Relaxed structures from a DFT study of an adlayer of CO on Si-terminated IrSi(011) (axes b < a < c)

They can include metastable forms and reference structures, such as a clean host or a free molecule. Learned potentials proposed many of the starting structures, and made any amorphous part.

A slab (C8Ir48O8Si48), relaxed in rev-vdW-DF2 with the first 48 atoms held:
112
Lattice="13.176 0 0 -5.5698 11.9409 0 0 0 25" pbc="T T F"
Si 6.923 2.416 6
Si -0.296 2.818 6
Si 2.237 5.401 6
Si 8.194 5.803 6
Si -2.449 8.386 6
Si 3.507 8.788 6
Si 6.04 11.371 6
Si -1.179 11.774 6
Ir 0.398 0.6 6.788
Ir 4.62 2.107 6.788
Ir 8.888 3.585 6.788
Ir -0.066 5.092 6.788
Ir 4.201 6.571 6.788
Ir 8.423 8.078 6.788
Ir -0.485 9.556 6.788
Ir 3.737 11.063 6.788
Ir 6.696 0.194 7.05
Ir 10.963 1.672 7.05
Ir 2.009 3.179 7.05
Ir 6.277 4.657 7.05
Ir -2.677 6.164 7.05
Ir 1.59 7.643 7.05
Ir 5.812 9.15 7.05
Ir -3.096 10.628 7.05
Si 2.703 0.961 7.837
Si 8.66 1.364 7.837
Si 11.193 3.947 7.837
Si 3.973 4.349 7.837
Si 6.506 6.932 7.837
Si -0.713 7.334 7.837
Si 1.82 9.917 7.837
Si 7.777 10.319 7.837
Si 12.434 0.724 8.916
Si 5.215 1.126 8.916
Si 7.747 3.709 8.916
Si 0.528 4.111 8.916
Si 3.061 6.694 8.916
Si 9.018 7.096 8.916
Si -1.625 9.68 8.916
Si 4.331 10.082 8.916
Ir 10.131 0.415 9.704
Ir 1.222 1.894 9.704
Ir 5.444 3.401 9.704
Ir 9.712 4.879 9.704
Ir 0.758 6.386 9.704
Ir 5.025 7.864 9.704
Ir -3.929 9.371 9.704
Ir 0.339 10.849 9.704
Ir 3.303 0.006 9.912
Ir 7.541 1.503 9.912
Ir -1.384 2.991 9.912
Ir 2.854 4.488 9.912
Ir 7.106 5.977 9.912
Ir -1.832 7.474 9.912
Ir 2.42 8.962 9.912
Ir 6.657 10.459 9.912
Si 3.547 2.254 10.77
Si 9.475 2.675 10.77
Si -1.139 5.24 10.77
Si 4.788 5.66 10.77
Si 7.351 8.225 10.77
Si 0.102 8.646 10.77
Si 2.664 11.21 10.77
Si -4.585 11.631 10.77
Si 0.076 2.146 11.842
Si 6.157 2.468 11.842
Si 8.565 5.131 11.842
Si 1.471 5.453 11.842
Si 3.879 8.116 11.842
Si -3.216 8.439 11.842
Si -0.808 11.101 11.842
Si 5.274 11.424 11.842
Ir 6.893 0.266 12.535
Ir 10.945 1.881 12.535
Ir 2.206 3.251 12.535
Ir 6.258 4.866 12.535
Ir -2.48 6.236 12.535
Ir 1.572 7.852 12.535
Ir 6.01 9.221 12.535
Ir -3.115 10.837 12.535
Ir 4.225 1.289 13.204
Ir 8.313 2.881 13.204
Ir -0.462 4.274 13.204
Ir 3.627 5.866 13.204
Ir 8.028 7.259 13.204
Ir -1.06 8.851 13.204
Ir 3.341 10.244 13.204
Ir 7.43 11.837 13.204
Si 9.11 0.654 13.42
Si 1.87 1.07 13.42
Si 4.424 3.64 13.42
Si 10.359 4.055 13.42
Si -0.262 6.625 13.42
Si 5.673 7.04 13.42
Si 8.227 9.61 13.42
Si 0.987 10.026 13.42
C 12.182 0.094 14.892
C 4.749 0.631 14.893
C 7.496 3.078 14.893
C 0.062 3.617 14.893
C 2.809 6.065 14.892
C 8.553 6.602 14.893
C -1.877 9.048 14.893
C 3.866 9.587 14.893
O 11.717 0.233 15.942
O 5.069 0.269 15.943
O 7.033 3.215 15.943
O 0.382 3.254 15.943
O 2.345 6.203 15.942
O 8.875 6.24 15.943
O -2.341 9.186 15.943
O 4.187 9.225 15.943

A slab (C8Ir48O8Si48), relaxed in rev-vdW-DF2 with the first 48 atoms held:
112
Lattice="13.176 0 0 -5.5698 11.9409 0 0 0 25" pbc="T T F"
Si 6.923 2.416 6
Si -0.296 2.818 6
Si 2.237 5.401 6
Si 8.194 5.803 6
Si -2.449 8.386 6
Si 3.507 8.788 6
Si 6.04 11.371 6
Si -1.179 11.774 6
Ir 0.398 0.6 6.788
Ir 4.62 2.107 6.788
Ir 8.888 3.585 6.788
Ir -0.066 5.092 6.788
Ir 4.201 6.571 6.788
Ir 8.423 8.078 6.788
Ir -0.485 9.556 6.788
Ir 3.737 11.063 6.788
Ir 6.696 0.194 7.05
Ir 10.963 1.672 7.05
Ir 2.009 3.179 7.05
Ir 6.277 4.657 7.05
Ir -2.677 6.164 7.05
Ir 1.59 7.643 7.05
Ir 5.812 9.15 7.05
Ir -3.096 10.628 7.05
Si 2.703 0.961 7.837
Si 8.66 1.364 7.837
Si 11.193 3.947 7.837
Si 3.973 4.349 7.837
Si 6.506 6.932 7.837
Si -0.713 7.334 7.837
Si 1.82 9.917 7.837
Si 7.777 10.319 7.837
Si 12.434 0.724 8.916
Si 5.215 1.126 8.916
Si 7.747 3.709 8.916
Si 0.528 4.111 8.916
Si 3.061 6.694 8.916
Si 9.018 7.096 8.916
Si -1.625 9.68 8.916
Si 4.331 10.082 8.916
Ir 10.131 0.415 9.704
Ir 1.222 1.894 9.704
Ir 5.444 3.401 9.704
Ir 9.712 4.879 9.704
Ir 0.758 6.386 9.704
Ir 5.025 7.864 9.704
Ir -3.929 9.371 9.704
Ir 0.339 10.849 9.704
Ir 3.301 0.014 9.916
Ir -1.378 2.989 9.913
Ir 2.851 4.484 9.916
Ir 7.104 5.977 9.918
Ir -1.832 7.472 9.909
Ir 2.42 8.964 9.909
Ir 6.658 10.463 9.914
Ir 7.537 1.49 9.955
Si 3.533 2.268 10.739
Si 9.484 2.674 10.781
Si -1.131 5.238 10.77
Si 4.793 5.662 10.797
Si 7.341 8.229 10.777
Si 0.102 8.641 10.76
Si 2.68 11.203 10.806
Si -4.586 11.636 10.778
Si 6.215 2.549 11.824
Si 8.577 5.164 11.845
Si 3.901 8.127 11.842
Si -3.212 8.442 11.845
Si -0.807 11.082 11.805
Si 5.268 11.452 11.841
Si 0.11 2.138 11.859
Si 1.502 5.437 11.85
Ir -2.463 6.245 12.53
Ir 1.592 7.846 12.503
Ir 6.007 9.251 12.548
Ir -3.092 10.842 12.541
Ir 10.961 1.901 12.551
Ir 2.242 3.236 12.572
Ir 6.29 4.902 12.58
Ir 6.785 0.304 12.692
Ir 4.262 1.361 13.093
Ir 8.336 2.913 13.246
Ir -0.431 4.274 13.2
Ir 3.648 5.888 13.219
Ir 8.035 7.285 13.216
Ir -1.05 8.84 13.208
Ir 3.335 10.302 13.197
Ir 7.445 11.853 13.183
Si 10.384 4.076 13.42
Si -0.242 6.622 13.413
Si 8.239 9.628 13.42
Si 1.001 9.965 13.386
Si 9.133 0.694 13.453
Si 1.919 1.048 13.453
Si 4.467 3.669 13.456
Si 5.678 7.082 13.457
C 5.616 0.623 14.408
C 12.237 0.082 14.899
C 7.561 3.196 14.943
C 0.046 3.628 14.908
C 2.824 6.072 14.91
C 8.584 6.639 14.902
C -1.846 9.047 14.909
C 3.793 9.65 14.925
O 5.707 0.463 15.574
O 11.783 0.205 15.955
O 0.347 3.267 15.964
O 7.146 3.389 16.004
O 2.347 6.201 15.955
O 8.914 6.289 15.953
O -2.297 9.191 15.962
O 4.088 9.288 15.98

A slab (C8Ir48O8Si48), relaxed in rev-vdW-DF2 with the first 48 atoms held:
112
Lattice="13.176 0 0 -5.5698 11.9409 0 0 0 25" pbc="T T F"
Si 6.923 2.416 6
Si -0.296 2.818 6
Si 2.237 5.401 6
Si 8.194 5.803 6
Si -2.449 8.386 6
Si 3.507 8.788 6
Si 6.04 11.371 6
Si -1.179 11.774 6
Ir 0.398 0.6 6.788
Ir 4.62 2.107 6.788
Ir 8.888 3.585 6.788
Ir -0.066 5.092 6.788
Ir 4.201 6.571 6.788
Ir 8.423 8.078 6.788
Ir -0.485 9.556 6.788
Ir 3.737 11.063 6.788
Ir 6.696 0.194 7.05
Ir 10.963 1.672 7.05
Ir 2.009 3.179 7.05
Ir 6.277 4.657 7.05
Ir -2.677 6.164 7.05
Ir 1.59 7.643 7.05
Ir 5.812 9.15 7.05
Ir -3.096 10.628 7.05
Si 2.703 0.961 7.837
Si 8.66 1.364 7.837
Si 11.193 3.947 7.837
Si 3.973 4.349 7.837
Si 6.506 6.932 7.837
Si -0.713 7.334 7.837
Si 1.82 9.917 7.837
Si 7.777 10.319 7.837
Si 12.434 0.724 8.916
Si 5.215 1.126 8.916
Si 7.747 3.709 8.916
Si 0.528 4.111 8.916
Si 3.061 6.694 8.916
Si 9.018 7.096 8.916
Si -1.625 9.68 8.916
Si 4.331 10.082 8.916
Ir 10.131 0.415 9.704
Ir 1.222 1.894 9.704
Ir 5.444 3.401 9.704
Ir 9.712 4.879 9.704
Ir 0.758 6.386 9.704
Ir 5.025 7.864 9.704
Ir -3.929 9.371 9.704
Ir 0.339 10.849 9.704
Ir 7.543 1.502 9.916
Ir -1.38 2.997 9.913
Ir 2.852 4.497 9.916
Ir 7.106 5.988 9.918
Ir 2.425 8.956 9.918
Ir 6.656 10.458 9.916
Ir 3.29 0 9.961
Ir -1.826 7.461 9.97
Si 7.327 8.242 10.731
Si 3.535 2.269 10.789
Si 9.483 2.668 10.77
Si -1.12 5.235 10.812
Si 4.786 5.672 10.781
Si 0.134 8.638 10.751
Si 2.672 11.215 10.798
Si -4.594 11.648 10.824
Si 0.127 2.174 11.844
Si 6.19 2.505 11.847
Si 8.583 5.128 11.814
Si -3.172 8.515 11.795
Si -0.747 11.22 11.827
Si 1.455 5.516 11.857
Si 3.891 8.139 11.865
Si 5.306 11.44 11.851
Ir 10.994 1.895 12.521
Ir 6.289 4.899 12.543
Ir 6.932 0.325 12.575
Ir 2.219 3.308 12.565
Ir 1.57 7.904 12.593
Ir 6.034 9.232 12.558
Ir -2.583 6.313 12.74
Ir -2.999 10.801 12.734
Ir 8.052 7.343 13.09
Ir -0.987 8.946 13.118
Ir 8.345 2.899 13.223
Ir -0.457 4.357 13.181
Ir 3.635 5.915 13.185
Ir 3.389 10.283 13.218
Ir 7.508 11.886 13.213
Ir 4.258 1.354 13.257
Si 4.449 3.694 13.422
Si 10.388 4.022 13.395
Si 5.711 7.044 13.447
Si 8.214 9.638 13.42
Si 9.165 0.685 13.453
Si 1.908 1.153 13.488
Si -0.265 6.704 13.482
Si 1.025 10.102 13.45
C 9.43 6.66 14.432
C -2.196 9.88 14.449
C 12.28 0.111 14.933
C 4.883 0.784 14.944
C 7.551 3.166 14.916
C -0.009 3.725 14.924
C 2.882 6.064 14.915
C 3.873 9.637 14.928
O 9.501 6.545 15.602
O -2.358 9.919 15.616
O 11.811 0.24 15.98
O 5.253 0.503 16.002
O 7.11 3.348 15.969
O 0.279 3.363 15.981
O 2.44 6.179 15.976
O 4.185 9.272 15.979

A slab (C8Ir48O8Si48), relaxed in rev-vdW-DF2 with the first 48 atoms held:
112
Lattice="13.176 0 0 -5.5698 11.9409 0 0 0 25" pbc="T T F"
Si 6.923 2.416 6
Si -0.296 2.818 6
Si 2.237 5.401 6
Si 8.194 5.803 6
Si -2.449 8.386 6
Si 3.507 8.788 6
Si 6.04 11.371 6
Si -1.179 11.774 6
Ir 0.398 0.6 6.788
Ir 4.62 2.107 6.788
Ir 8.888 3.585 6.788
Ir -0.066 5.092 6.788
Ir 4.201 6.571 6.788
Ir 8.423 8.078 6.788
Ir -0.485 9.556 6.788
Ir 3.737 11.063 6.788
Ir 6.696 0.194 7.05
Ir 10.963 1.672 7.05
Ir 2.009 3.179 7.05
Ir 6.277 4.657 7.05
Ir -2.677 6.164 7.05
Ir 1.59 7.643 7.05
Ir 5.812 9.15 7.05
Ir -3.096 10.628 7.05
Si 2.703 0.961 7.837
Si 8.66 1.364 7.837
Si 11.193 3.947 7.837
Si 3.973 4.349 7.837
Si 6.506 6.932 7.837
Si -0.713 7.334 7.837
Si 1.82 9.917 7.837
Si 7.777 10.319 7.837
Si 12.434 0.724 8.916
Si 5.215 1.126 8.916
Si 7.747 3.709 8.916
Si 0.528 4.111 8.916
Si 3.061 6.694 8.916
Si 9.018 7.096 8.916
Si -1.625 9.68 8.916
Si 4.331 10.082 8.916
Ir 10.131 0.415 9.704
Ir 1.222 1.894 9.704
Ir 5.444 3.401 9.704
Ir 9.712 4.879 9.704
Ir 0.758 6.386 9.704
Ir 5.025 7.864 9.704
Ir -3.929 9.371 9.704
Ir 0.339 10.849 9.704
Ir 3.31 0.009 9.912
Ir 7.54 1.504 9.919
Ir -1.387 3 9.921
Ir 7.113 5.98 9.912
Ir -1.833 7.474 9.919
Ir 2.416 8.97 9.921
Ir 2.853 4.475 9.954
Ir 6.656 10.446 9.954
Si 3.571 2.249 10.808
Si 9.481 2.682 10.807
Si -1.159 5.258 10.75
Si 4.799 5.657 10.774
Si 7.374 8.22 10.809
Si 0.109 8.652 10.807
Si 2.644 11.228 10.75
Si -4.574 11.627 10.774
Si 0.097 2.168 11.809
Si 6.19 2.487 11.849
Si 1.538 5.548 11.827
Si 3.9 8.138 11.809
Si -3.183 8.458 11.85
Si 5.341 11.519 11.827
Si 8.628 5.144 11.861
Si -0.745 11.114 11.861
Ir 6.301 4.889 12.524
Ir -3.072 10.859 12.524
Ir 6.935 0.288 12.588
Ir 11.01 1.933 12.595
Ir -2.438 6.258 12.588
Ir 1.637 7.904 12.595
Ir 2.123 3.311 12.694
Ir 5.926 9.281 12.695
Ir -0.405 4.379 13.111
Ir 3.397 10.349 13.111
Ir 4.256 1.358 13.198
Ir 8.358 2.929 13.201
Ir 8.059 7.328 13.198
Ir -1.015 8.899 13.201
Ir 3.667 5.899 13.254
Ir 7.47 11.87 13.255
Si 1.917 1.041 13.391
Si 5.719 7.012 13.391
Si 8.276 9.659 13.45
Si 9.174 0.711 13.46
Si 4.473 3.688 13.45
Si 10.425 4.084 13.491
Si -0.199 6.681 13.46
Si 1.052 10.054 13.491
C 0.961 3.648 14.418
C 4.762 9.618 14.419
C 4.702 0.721 14.934
C 7.57 3.109 14.915
C 8.506 6.691 14.934
C -1.803 9.079 14.915
C 12.29 0.247 14.96
C 2.915 6.217 14.959
O 1.068 3.5 15.583
O 4.869 9.469 15.584
O 4.995 0.367 15.993
O 11.892 0.465 16.022
O 7.104 3.238 15.965
O 8.798 6.337 15.993
O 2.516 6.435 16.021
O -2.268 9.208 15.965

A slab (C10Ir48O10Si48), relaxed in rev-vdW-DF2 with the first 48 atoms held:
116
Lattice="13.176 0 0 -5.5698 11.9409 0 0 0 25" pbc="T T F"
Si 6.923 2.416 6
Si -0.296 2.818 6
Si 2.237 5.401 6
Si 8.194 5.803 6
Si -2.449 8.386 6
Si 3.507 8.788 6
Si 6.04 11.371 6
Si -1.179 11.774 6
Ir 0.398 0.6 6.788
Ir 4.62 2.107 6.788
Ir 8.888 3.585 6.788
Ir -0.066 5.092 6.788
Ir 4.201 6.571 6.788
Ir 8.423 8.078 6.788
Ir -0.485 9.556 6.788
Ir 3.737 11.063 6.788
Ir 6.696 0.194 7.05
Ir 10.963 1.672 7.05
Ir 2.009 3.179 7.05
Ir 6.277 4.657 7.05
Ir -2.677 6.164 7.05
Ir 1.59 7.643 7.05
Ir 5.812 9.15 7.05
Ir -3.096 10.628 7.05
Si 2.703 0.961 7.837
Si 8.66 1.364 7.837
Si 11.193 3.947 7.837
Si 3.973 4.349 7.837
Si 6.506 6.932 7.837
Si -0.713 7.334 7.837
Si 1.82 9.917 7.837
Si 7.777 10.319 7.837
Si 12.434 0.724 8.916
Si 5.215 1.126 8.916
Si 7.747 3.709 8.916
Si 0.528 4.111 8.916
Si 3.061 6.694 8.916
Si 9.018 7.096 8.916
Si -1.625 9.68 8.916
Si 4.331 10.082 8.916
Ir 10.131 0.415 9.704
Ir 1.222 1.894 9.704
Ir 5.444 3.401 9.704
Ir 9.712 4.879 9.704
Ir 0.758 6.386 9.704
Ir 5.025 7.864 9.704
Ir -3.929 9.371 9.704
Ir 0.339 10.849 9.704
Ir 3.303 0.009 9.924
Ir 7.54 1.505 9.909
Ir -1.381 2.99 9.911
Ir 2.852 4.487 9.927
Ir 7.103 5.972 9.918
Ir -1.835 7.472 9.909
Ir 2.419 8.96 9.906
Ir 6.658 10.455 9.912
Si 3.531 2.266 10.754
Si 9.472 2.679 10.762
Si -1.139 5.236 10.767
Si 4.798 5.651 10.754
Si 7.354 8.22 10.772
Si 0.097 8.641 10.756
Si 2.669 11.205 10.752
Si -4.585 11.629 10.774
Si 6.127 2.457 11.844
Si 8.536 5.123 11.838
Si 1.449 5.409 11.834
Si 3.874 8.103 11.832
Si -3.232 8.437 11.844
Si -0.824 11.041 11.824
Si 5.252 11.402 11.829
Si 0.092 2.11 11.86
Ir 6.895 0.239 12.498
Ir 10.936 1.876 12.522
Ir 6.23 4.831 12.541
Ir -2.494 6.23 12.521
Ir 1.557 7.834 12.498
Ir 5.999 9.196 12.53
Ir 2.195 3.205 12.57
Ir -3.14 10.812 12.56
Ir 4.23 1.244 13.064
Ir 3.612 5.863 13.139
Ir 7.398 11.819 13.128
Ir 8.302 2.871 13.186
Ir -0.463 4.272 13.197
Ir 8.024 7.248 13.211
Ir -1.063 8.848 13.212
Ir 3.339 10.228 13.199
Si 9.101 0.64 13.393
Si 10.351 4.045 13.379
Si -0.28 6.622 13.397
Si 5.67 7.015 13.414
Si 8.216 9.597 13.428
Si 0.992 10.002 13.405
Si 1.872 1.046 13.568
Si 4.4 3.626 13.559
C 4.881 0.629 14.721
C 12.178 0.088 14.83
C 2.758 6.153 14.79
C 7.621 3.004 14.938
C 8.546 6.586 14.898
C -1.864 9.066 14.905
C 3.858 9.577 14.891
C -0.063 3.72 14.955
C 1.995 1.115 15.453
C 4.362 3.656 15.45
O 5.227 0.333 15.789
O 2.306 6.313 15.846
O 11.748 0.238 15.895
O 8.867 6.221 15.948
O 4.177 9.223 15.945
O 7.278 3.121 16.038
O -2.308 9.225 15.962
O 0.185 3.469 16.058
O 2.118 1.158 16.591
O 4.276 3.673 16.593

A slab (C10Ir48O10Si48), relaxed in rev-vdW-DF2 with the first 48 atoms held:
116
Lattice="13.176 0 0 -5.5698 11.9409 0 0 0 25" pbc="T T F"
Si 6.923 2.416 6
Si -0.296 2.818 6
Si 2.237 5.401 6
Si 8.194 5.803 6
Si -2.449 8.386 6
Si 3.507 8.788 6
Si 6.04 11.371 6
Si -1.179 11.774 6
Ir 0.398 0.6 6.788
Ir 4.62 2.107 6.788
Ir 8.888 3.585 6.788
Ir -0.066 5.092 6.788
Ir 4.201 6.571 6.788
Ir 8.423 8.078 6.788
Ir -0.485 9.556 6.788
Ir 3.737 11.063 6.788
Ir 6.696 0.194 7.05
Ir 10.963 1.672 7.05
Ir 2.009 3.179 7.05
Ir 6.277 4.657 7.05
Ir -2.677 6.164 7.05
Ir 1.59 7.643 7.05
Ir 5.812 9.15 7.05
Ir -3.096 10.628 7.05
Si 2.703 0.961 7.837
Si 8.66 1.364 7.837
Si 11.193 3.947 7.837
Si 3.973 4.349 7.837
Si 6.506 6.932 7.837
Si -0.713 7.334 7.837
Si 1.82 9.917 7.837
Si 7.777 10.319 7.837
Si 12.434 0.724 8.916
Si 5.215 1.126 8.916
Si 7.747 3.709 8.916
Si 0.528 4.111 8.916
Si 3.061 6.694 8.916
Si 9.018 7.096 8.916
Si -1.625 9.68 8.916
Si 4.331 10.082 8.916
Ir 10.131 0.415 9.704
Ir 1.222 1.894 9.704
Ir 5.444 3.401 9.704
Ir 9.712 4.879 9.704
Ir 0.758 6.386 9.704
Ir 5.025 7.864 9.704
Ir -3.929 9.371 9.704
Ir 0.339 10.849 9.704
Ir 3.303 0.01 9.924
Ir 7.54 1.505 9.909
Ir -1.381 2.991 9.912
Ir 2.852 4.487 9.927
Ir 7.103 5.972 9.918
Ir -1.835 7.473 9.909
Ir 2.419 8.96 9.906
Ir 6.658 10.455 9.912
Si 3.53 2.266 10.756
Si 9.472 2.68 10.762
Si -1.139 5.236 10.767
Si 4.798 5.652 10.753
Si 7.355 8.22 10.773
Si 0.096 8.642 10.756
Si 2.669 11.206 10.753
Si -4.584 11.63 10.774
Si 6.127 2.458 11.844
Si 8.536 5.124 11.838
Si 1.449 5.41 11.834
Si 3.875 8.105 11.832
Si -3.231 8.438 11.844
Si -0.823 11.044 11.825
Si 5.253 11.404 11.829
Si 0.093 2.112 11.861
Ir 6.896 0.241 12.499
Ir 10.937 1.877 12.522
Ir 6.23 4.833 12.541
Ir -2.494 6.232 12.521
Ir 1.557 7.836 12.498
Ir 5.999 9.197 12.53
Ir 2.195 3.208 12.572
Ir -3.139 10.814 12.561
Ir 4.231 1.247 13.067
Ir 3.613 5.866 13.139
Ir 7.399 11.821 13.128
Ir 8.303 2.873 13.186
Ir -0.462 4.274 13.197
Ir 8.025 7.25 13.211
Ir -1.062 8.85 13.213
Ir 3.34 10.229 13.199
Si 9.101 0.642 13.393
Si 10.351 4.047 13.379
Si -0.28 6.623 13.396
Si 5.671 7.017 13.414
Si 8.217 9.599 13.428
Si 0.993 10.004 13.407
Si 1.874 1.048 13.569
Si 4.401 3.628 13.561
C 4.881 0.635 14.726
C 12.177 0.091 14.83
C 2.754 6.166 14.786
C 7.623 3.006 14.938
C 8.546 6.587 14.898
C -1.863 9.066 14.907
C 3.864 9.58 14.89
C -0.063 3.72 14.955
C 1.991 1.106 15.455
C 4.374 3.686 15.451
O 5.227 0.341 15.794
O 2.302 6.333 15.841
O 11.748 0.242 15.895
O 8.866 6.222 15.948
O 4.187 9.226 15.944
O 7.282 3.123 16.039
O -2.307 9.225 15.964
O 0.185 3.467 16.057
O 2.107 1.139 16.594
O 4.299 3.733 16.593

A slab (C10Ir48O10Si48), relaxed in rev-vdW-DF2 with the first 48 atoms held:
116
Lattice="13.176 0 0 -5.5698 11.9409 0 0 0 25" pbc="T T F"
Si 6.923 2.416 6
Si -0.296 2.818 6
Si 2.237 5.401 6
Si 8.194 5.803 6
Si -2.449 8.386 6
Si 3.507 8.788 6
Si 6.04 11.371 6
Si -1.179 11.774 6
Ir 0.398 0.6 6.788
Ir 4.62 2.107 6.788
Ir 8.888 3.585 6.788
Ir -0.066 5.092 6.788
Ir 4.201 6.571 6.788
Ir 8.423 8.078 6.788
Ir -0.485 9.556 6.788
Ir 3.737 11.063 6.788
Ir 6.696 0.194 7.05
Ir 10.963 1.672 7.05
Ir 2.009 3.179 7.05
Ir 6.277 4.657 7.05
Ir -2.677 6.164 7.05
Ir 1.59 7.643 7.05
Ir 5.812 9.15 7.05
Ir -3.096 10.628 7.05
Si 2.703 0.961 7.837
Si 8.66 1.364 7.837
Si 11.193 3.947 7.837
Si 3.973 4.349 7.837
Si 6.506 6.932 7.837
Si -0.713 7.334 7.837
Si 1.82 9.917 7.837
Si 7.777 10.319 7.837
Si 12.434 0.724 8.916
Si 5.215 1.126 8.916
Si 7.747 3.709 8.916
Si 0.528 4.111 8.916
Si 3.061 6.694 8.916
Si 9.018 7.096 8.916
Si -1.625 9.68 8.916
Si 4.331 10.082 8.916
Ir 10.131 0.415 9.704
Ir 1.222 1.894 9.704
Ir 5.444 3.401 9.704
Ir 9.712 4.879 9.704
Ir 0.758 6.386 9.704
Ir 5.025 7.864 9.704
Ir -3.929 9.371 9.704
Ir 0.339 10.849 9.704
Ir 3.305 0.019 9.934
Ir 7.537 1.49 9.949
Ir -1.381 2.987 9.912
Ir 2.853 4.495 9.92
Ir 7.1 5.969 9.922
Ir -1.835 7.471 9.906
Ir 2.419 8.959 9.904
Ir 6.657 10.456 9.915
Si 3.524 2.287 10.701
Si 9.474 2.68 10.773
Si -1.136 5.234 10.763
Si 4.804 5.653 10.777
Si 7.343 8.223 10.781
Si 0.099 8.634 10.751
Si 2.683 11.194 10.79
Si -4.587 11.63 10.783
Si 6.164 2.52 11.822
Si 8.541 5.145 11.844
Si 1.465 5.399 11.838
Si 3.891 8.111 11.833
Si -3.233 8.438 11.848
Si -0.829 11.01 11.799
Si 5.254 11.426 11.833
Si 0.095 2.102 11.867
Ir 10.94 1.889 12.536
Ir 2.208 3.186 12.543
Ir -2.483 6.234 12.513
Ir 1.577 7.824 12.482
Ir 6.79 0.269 12.645
Ir 6.25 4.855 12.588
Ir 5.991 9.22 12.551
Ir -3.126 10.806 12.567
Ir 4.24 1.272 12.93
Ir 7.415 11.838 13.137
Ir 8.315 2.904 13.222
Ir -0.449 4.267 13.198
Ir 3.629 5.86 13.154
Ir 8.027 7.268 13.215
Ir -1.056 8.83 13.222
Ir 3.331 10.279 13.196
Si 9.111 0.676 13.423
Si 10.367 4.062 13.391
Si -0.265 6.612 13.398
Si 5.669 7.042 13.442
Si 8.223 9.612 13.436
Si 1.002 9.943 13.39
Si 1.914 1.029 13.577
Si 4.408 3.61 13.553
C 5.57 0.648 14.321
C 2.771 6.127 14.809
C 12.218 0.09 14.854
C -0.008 3.675 14.931
C 8.578 6.627 14.903
C -1.847 9.058 14.919
C 3.806 9.634 14.919
C 7.681 3.12 14.984
C 2.155 1.046 15.444
C 4.402 3.589 15.446
O 5.652 0.569 15.499
O 11.791 0.233 15.921
O 2.308 6.282 15.86
O 0.272 3.376 16.015
O 8.917 6.283 15.953
O -2.287 9.224 15.976
O 4.112 9.279 15.974
O 7.392 3.304 16.089
O 2.429 1.032 16.558
O 4.36 3.575 16.59

A slab (C10Ir48O10Si48), relaxed in rev-vdW-DF2 with the first 48 atoms held:
116
Lattice="13.176 0 0 -5.5698 11.9409 0 0 0 25" pbc="T T F"
Si 6.923 2.416 6
Si -0.296 2.818 6
Si 2.237 5.401 6
Si 8.194 5.803 6
Si -2.449 8.386 6
Si 3.507 8.788 6
Si 6.04 11.371 6
Si -1.179 11.774 6
Ir 0.398 0.6 6.788
Ir 4.62 2.107 6.788
Ir 8.888 3.585 6.788
Ir -0.066 5.092 6.788
Ir 4.201 6.571 6.788
Ir 8.423 8.078 6.788
Ir -0.485 9.556 6.788
Ir 3.737 11.063 6.788
Ir 6.696 0.194 7.05
Ir 10.963 1.672 7.05
Ir 2.009 3.179 7.05
Ir 6.277 4.657 7.05
Ir -2.677 6.164 7.05
Ir 1.59 7.643 7.05
Ir 5.812 9.15 7.05
Ir -3.096 10.628 7.05
Si 2.703 0.961 7.837
Si 8.66 1.364 7.837
Si 11.193 3.947 7.837
Si 3.973 4.349 7.837
Si 6.506 6.932 7.837
Si -0.713 7.334 7.837
Si 1.82 9.917 7.837
Si 7.777 10.319 7.837
Si 12.434 0.724 8.916
Si 5.215 1.126 8.916
Si 7.747 3.709 8.916
Si 0.528 4.111 8.916
Si 3.061 6.694 8.916
Si 9.018 7.096 8.916
Si -1.625 9.68 8.916
Si 4.331 10.082 8.916
Ir 10.131 0.415 9.704
Ir 1.222 1.894 9.704
Ir 5.444 3.401 9.704
Ir 9.712 4.879 9.704
Ir 0.758 6.386 9.704
Ir 5.025 7.864 9.704
Ir -3.929 9.371 9.704
Ir 0.339 10.849 9.704
Ir 3.303 0.01 9.924
Ir 7.54 1.505 9.909
Ir -1.381 2.99 9.911
Ir 2.852 4.487 9.927
Ir 7.103 5.972 9.918
Ir -1.835 7.472 9.909
Ir 2.419 8.96 9.906
Ir 6.658 10.455 9.912
Si 3.53 2.266 10.755
Si 9.472 2.679 10.762
Si -1.138 5.236 10.767
Si 4.798 5.651 10.753
Si 7.355 8.22 10.772
Si 0.096 8.642 10.756
Si 2.669 11.205 10.752
Si -4.584 11.629 10.774
Si 6.127 2.457 11.844
Si 8.536 5.123 11.838
Si 1.449 5.408 11.834
Si 3.874 8.104 11.832
Si -3.231 8.437 11.844
Si -0.824 11.042 11.825
Si 5.252 11.402 11.828
Si 0.093 2.111 11.86
Ir 6.896 0.239 12.499
Ir 10.936 1.876 12.521
Ir 6.23 4.832 12.54
Ir -2.494 6.23 12.521
Ir 1.557 7.834 12.498
Ir 5.999 9.196 12.53
Ir 2.195 3.206 12.572
Ir -3.14 10.813 12.56
Ir 4.231 1.245 13.066
Ir 3.612 5.864 13.139
Ir 7.398 11.819 13.127
Ir 8.302 2.871 13.185
Ir -0.463 4.272 13.197
Ir 8.024 7.248 13.211
Ir -1.063 8.848 13.213
Ir 3.339 10.228 13.199
Si 9.101 0.64 13.393
Si 10.35 4.045 13.378
Si -0.28 6.621 13.396
Si 5.67 7.015 13.413
Si 8.216 9.597 13.428
Si 0.992 10.002 13.406
Si 1.873 1.046 13.569
Si 4.401 3.626 13.56
C 4.877 0.63 14.725
C 12.175 0.085 14.829
C 2.755 6.159 14.787
C 7.625 3 14.94
C 8.543 6.583 14.898
C -1.865 9.061 14.906
C 3.86 9.575 14.89
C -0.066 3.715 14.954
C 1.989 1.103 15.455
C 4.379 3.68 15.451
O 5.22 0.332 15.793
O 2.303 6.324 15.842
O 11.744 0.232 15.894
O 8.861 6.215 15.948
O 4.181 9.22 15.943
O 7.286 3.114 16.04
O -2.309 9.217 15.963
O 0.18 3.46 16.056
O 2.105 1.139 16.594
O 4.305 3.725 16.593
